Relaxed structures: Fm-3m Mg2Si(110) on P63/mmc MoTe2(0001)

4 cells of Mg2Si(110) on 10 of MoTe2(0001), with [001] along [1-100]; the film is strained by −0.9% and −2.9% in the plane and +1.0% along its normal. The learned potential PET-MAD placed the film on the substrate, for up to three pairs of terminations. DFT then relaxed up to 6 Å on each side of the interface, with the rest of the substrate held and the rest of the film rigid, and the same atoms of each slab alone.

The interface (80 Mg, 40 Mo, 40 Si and 80 Te atoms), relaxed in r2SCAN+rVV10:
240
Lattice="0 6.1415 0 -17.7291 0 0 0 0 61.44" pbc="T T F"
Te -15.961 1.024 6.631
Te -12.415 1.024 6.631
Te -8.87 1.024 6.631
Te -5.324 1.024 6.631
Te -1.778 1.024 6.631
Te -14.188 4.094 6.631
Te -10.642 4.094 6.631
Te -7.097 4.094 6.631
Te -3.551 4.094 6.631
Te -0.005 4.094 6.631
Mo -14.19 2.048 8.42
Mo -10.644 2.048 8.42
Mo -7.099 2.048 8.42
Mo -3.553 2.048 8.42
Mo -0.007 2.048 8.42
Mo -15.963 5.119 8.42
Mo -12.417 5.119 8.42
Mo -8.871 5.119 8.42
Mo -5.326 5.119 8.42
Mo -1.78 5.119 8.42
Te -15.962 1.024 10.214
Te -12.416 1.024 10.214
Te -8.87 1.024 10.214
Te -5.325 1.024 10.214
Te -1.779 1.024 10.214
Te -14.189 4.094 10.214
Te -10.643 4.094 10.214
Te -7.098 4.094 10.214
Te -3.552 4.094 10.214
Te -0.006 4.094 10.214
Te -14.183 2.047 13.692
Te -10.637 2.047 13.692
Te -7.092 2.047 13.692
Te -3.546 2.047 13.692
Te 0 2.047 13.692
Te -15.956 5.118 13.692
Te -12.41 5.118 13.692
Te -8.865 5.118 13.692
Te -5.319 5.118 13.692
Te -1.773 5.118 13.692
Mo -15.956 1.024 15.487
Mo -12.41 1.024 15.487
Mo -8.865 1.024 15.487
Mo -5.319 1.024 15.487
Mo -1.773 1.024 15.487
Mo -14.183 4.094 15.487
Mo -10.637 4.094 15.487
Mo -7.092 4.094 15.487
Mo -3.546 4.094 15.487
Mo 0 4.094 15.487
Te -14.183 2.047 17.283
Te -10.637 2.047 17.283
Te -7.092 2.047 17.283
Te -3.546 2.047 17.283
Te 0 2.047 17.283
Te -15.956 5.118 17.283
Te -12.41 5.118 17.283
Te -8.865 5.118 17.283
Te -5.319 5.118 17.283
Te -1.773 5.118 17.283
Te -15.956 1.024 20.812
Te -12.41 1.024 20.812
Te -8.865 1.024 20.812
Te -5.319 1.024 20.812
Te -1.773 1.024 20.812
Te -14.183 4.094 20.812
Te -10.637 4.094 20.812
Te -7.092 4.094 20.812
Te -3.546 4.094 20.812
Te 0 4.094 20.812
Mo -14.183 2.047 22.607
Mo -10.637 2.047 22.607
Mo -7.092 2.047 22.607
Mo -3.546 2.047 22.607
Mo 0 2.047 22.607
Mo -15.956 5.118 22.607
Mo -12.41 5.118 22.607
Mo -8.865 5.118 22.607
Mo -5.319 5.118 22.607
Mo -1.773 5.118 22.607
Te -15.956 1.024 24.402
Te -12.41 1.024 24.402
Te -8.865 1.024 24.402
Te -5.319 1.024 24.402
Te -1.773 1.024 24.402
Te -14.183 4.094 24.402
Te -10.637 4.094 24.402
Te -7.092 4.094 24.402
Te -3.546 4.094 24.402
Te 0 4.094 24.402
Te 0.001 1.997 27.847
Te -15.949 5.112 27.811
Te -12.407 5.119 27.848
Te -5.32 5.119 27.848
Te -1.778 5.112 27.811
Te -14.166 2.013 27.86
Te -10.632 2.032 27.867
Te -7.095 2.032 27.867
Te -3.561 2.013 27.86
Te -8.864 5.118 27.87
Mo -14.195 4.083 29.607
Mo -10.652 4.087 29.641
Mo -7.075 4.087 29.641
Mo -3.532 4.082 29.607
Mo 0.001 4.077 29.573
Mo -15.943 0.987 29.655
Mo -12.391 1.006 29.675
Mo -8.863 1.023 29.674
Mo -5.336 1.007 29.675
Mo -1.784 0.987 29.655
Te 0.001 2.047 31.415
Te -14.171 2.056 31.445
Te -3.555 2.056 31.445
Te -15.977 5.071 31.4
Te -12.444 5.08 31.444
Te -8.863 5.083 31.437
Te -5.282 5.08 31.444
Te -1.75 5.071 31.4
Te -10.629 2.065 31.458
Te -7.097 2.065 31.458
Mg 0.002 1.712 34.499
Mg -8.863 4.979 34.519
Si -15.51 0.229 34.595
Si -2.216 0.229 34.595
Si -11.078 0.3 34.58
Si -6.648 0.3 34.58
Mg -13.334 1.723 34.558
Mg -4.392 1.723 34.559
Mg -13.261 4.966 34.579
Mg -4.465 4.965 34.577
Mg -8.863 1.726 34.657
Mg 0.002 4.969 34.707
Si -13.292 3.336 36.739
Si -4.433 3.336 36.739
Si -8.863 3.378 36.744
Mg -15.507 1.755 36.802
Mg -11.083 1.803 36.806
Mg -6.642 1.803 36.805
Mg -2.219 1.755 36.802
Si -17.727 3.29 36.752
Mg -15.5 4.867 36.812
Mg -11.079 4.916 36.791
Mg -6.646 4.917 36.79
Mg -2.226 4.867 36.812
Mg -13.296 1.799 39.045
Mg -8.862 1.81 39.041
Mg -4.428 1.799 39.045
Mg -17.727 4.863 39.043
Mg -13.289 4.874 39.046
Mg -8.862 4.887 39.049
Mg -4.436 4.874 39.046
Si -15.51 0.256 39.083
Si -11.078 0.272 39.079
Si -6.647 0.273 39.079
Si -2.215 0.256 39.083
Mg -17.727 1.784 39.052
Mg -15.51 1.796 41.31
Mg -11.078 1.796 41.31
Mg -6.646 1.796 41.31
Mg -2.213 1.796 41.31
Si -17.726 3.336 41.31
Si -13.294 3.336 41.31
Si -8.862 3.336 41.31
Si -4.43 3.336 41.31
Mg -15.51 4.876 41.31
Mg -11.078 4.876 41.31
Mg -6.646 4.876 41.31
Mg -2.213 4.876 41.31
Si -15.51 0.265 43.566
Si -11.078 0.265 43.566
Si -6.646 0.265 43.566
Si -2.213 0.265 43.566
Mg -17.727 1.805 43.566
Mg -13.294 1.805 43.566
Mg -8.862 1.805 43.566
Mg -4.43 1.805 43.566
Mg -17.727 4.866 43.566
Mg -13.294 4.866 43.566
Mg -8.862 4.866 43.566
Mg -4.43 4.866 43.566
Mg -15.51 1.796 45.823
Mg -11.078 1.796 45.823
Mg -6.646 1.796 45.823
Mg -2.213 1.796 45.823
Si -17.726 3.336 45.823
Si -13.294 3.336 45.823
Si -8.862 3.336 45.823
Si -4.43 3.336 45.823
Mg -15.51 4.876 45.823
Mg -11.078 4.876 45.823
Mg -6.646 4.876 45.823
Mg -2.213 4.876 45.823
Si -15.51 0.265 48.079
Si -11.078 0.265 48.079
Si -6.646 0.265 48.079
Si -2.213 0.265 48.079
Mg -17.727 1.805 48.079
Mg -13.294 1.805 48.079
Mg -8.862 1.805 48.079
Mg -4.43 1.805 48.079
Mg -17.727 4.866 48.079
Mg -13.294 4.866 48.079
Mg -8.862 4.866 48.079
Mg -4.43 4.866 48.079
Mg -15.51 1.796 50.336
Mg -11.078 1.796 50.336
Mg -6.646 1.796 50.336
Mg -2.213 1.796 50.336
Si -17.726 3.336 50.336
Si -13.294 3.336 50.336
Si -8.862 3.336 50.336
Si -4.43 3.336 50.336
Mg -15.51 4.876 50.336
Mg -11.078 4.876 50.336
Mg -6.646 4.876 50.336
Mg -2.213 4.876 50.336
Si -15.509 0.266 52.616
Si -11.076 0.266 52.616
Si -6.644 0.266 52.616
Si -2.212 0.266 52.616
Mg -17.725 1.832 52.612
Mg -13.293 1.832 52.612
Mg -8.86 1.832 52.612
Mg -4.428 1.832 52.612
Mg -17.725 4.842 52.61
Mg -13.292 4.842 52.61
Mg -8.86 4.842 52.61
Mg -4.428 4.842 52.61
Mg -15.51 1.897 54.756
Mg -11.078 1.897 54.756
Mg -6.646 1.897 54.756
Mg -2.214 1.897 54.756
Mg -15.51 4.77 54.75
Mg -11.078 4.77 54.75
Mg -6.646 4.77 54.75
Mg -2.214 4.77 54.75
Si -13.295 3.336 54.885
Si -8.863 3.336 54.885
Si -4.431 3.336 54.885
Si 0.002 3.336 54.885

The strained slab of Fm-3m Mg2Si(110) alone (80 Mg and 40 Si atoms), relaxed in r2SCAN+rVV10:
120
Lattice="0 6.1415 0 -17.7291 0 0 0 0 33.6" pbc="T T F"
Si -15.51 0.278 6.621
Si -11.078 0.278 6.621
Si -6.646 0.278 6.621
Si -2.212 0.278 6.621
Mg -17.727 4.98 6.75
Mg -13.294 4.98 6.75
Mg -8.862 4.98 6.749
Mg -17.726 1.71 6.755
Mg -13.295 1.71 6.755
Mg -8.862 1.71 6.756
Mg -4.429 1.71 6.756
Mg -4.43 4.98 6.75
Mg -15.51 1.78 8.897
Mg -11.078 1.78 8.897
Mg -6.645 1.78 8.897
Mg -2.213 1.78 8.897
Si -17.726 3.347 8.886
Si -13.294 3.347 8.887
Si -8.862 3.347 8.886
Si -4.429 3.347 8.887
Mg -15.51 4.915 8.894
Mg -11.078 4.916 8.894
Mg -6.645 4.916 8.894
Mg -2.213 4.916 8.895
Si -15.511 0.275 11.183
Si -11.079 0.276 11.183
Si -6.647 0.276 11.183
Si -2.215 0.276 11.184
Mg -13.295 1.806 11.158
Mg -8.863 1.806 11.158
Mg -4.431 1.806 11.158
Mg 0.001 1.806 11.158
Mg -13.295 4.886 11.157
Mg -8.863 4.886 11.157
Mg -4.431 4.886 11.157
Mg 0.002 4.886 11.157
Mg -15.514 1.806 13.404
Mg -11.081 1.806 13.404
Mg -6.649 1.806 13.404
Mg -2.217 1.806 13.404
Si -13.297 3.347 13.404
Si -8.865 3.347 13.404
Si -4.433 3.347 13.404
Si 0 3.347 13.404
Mg -15.514 4.887 13.404
Mg -11.081 4.887 13.404
Mg -6.649 4.887 13.404
Mg -2.217 4.887 13.404
Si -15.514 0.276 15.66
Si -11.081 0.276 15.66
Si -6.649 0.276 15.66
Si -2.217 0.276 15.66
Mg -13.297 1.816 15.66
Mg -8.865 1.816 15.66
Mg -4.433 1.816 15.66
Mg -0.001 1.816 15.66
Mg -13.297 4.877 15.66
Mg -8.865 4.877 15.66
Mg -4.433 4.877 15.66
Mg -0.001 4.877 15.66
Mg -15.514 1.806 17.917
Mg -11.081 1.806 17.917
Mg -6.649 1.806 17.917
Mg -2.217 1.806 17.917
Si -13.297 3.347 17.917
Si -8.865 3.347 17.917
Si -4.433 3.347 17.917
Si 0 3.347 17.917
Mg -15.514 4.887 17.917
Mg -11.081 4.887 17.917
Mg -6.649 4.887 17.917
Mg -2.217 4.887 17.917
Si -15.514 0.276 20.173
Si -11.081 0.276 20.173
Si -6.649 0.276 20.173
Si -2.217 0.276 20.173
Mg -13.297 1.816 20.173
Mg -8.865 1.816 20.173
Mg -4.433 1.816 20.173
Mg -0.001 1.816 20.173
Mg -13.297 4.877 20.173
Mg -8.865 4.877 20.173
Mg -4.433 4.877 20.173
Mg -0.001 4.877 20.173
Mg -15.514 1.806 22.43
Mg -11.081 1.806 22.43
Mg -6.649 1.806 22.43
Mg -2.217 1.806 22.43
Si -13.297 3.347 22.43
Si -8.865 3.347 22.43
Si -4.433 3.347 22.43
Si 0 3.347 22.43
Mg -15.514 4.887 22.43
Mg -11.081 4.887 22.43
Mg -6.649 4.887 22.43
Mg -2.217 4.887 22.43
Si -15.512 0.277 24.71
Si -11.079 0.277 24.71
Si -6.647 0.277 24.71
Si -2.215 0.277 24.71
Mg -13.296 1.843 24.706
Mg -8.864 1.843 24.706
Mg -4.431 1.843 24.706
Mg 0.001 1.843 24.706
Mg -13.296 4.852 24.704
Mg -8.863 4.852 24.704
Mg -4.431 4.852 24.704
Mg 0.001 4.852 24.704
Mg -15.514 1.907 26.849
Mg -11.081 1.907 26.849
Mg -6.649 1.907 26.849
Mg -2.217 1.907 26.849
Mg -15.514 4.781 26.844
Mg -11.081 4.781 26.844
Mg -6.649 4.781 26.844
Mg -2.217 4.781 26.844
Si -13.298 3.347 26.979
Si -8.866 3.347 26.979
Si -4.434 3.347 26.979
Si -0.001 3.347 26.979
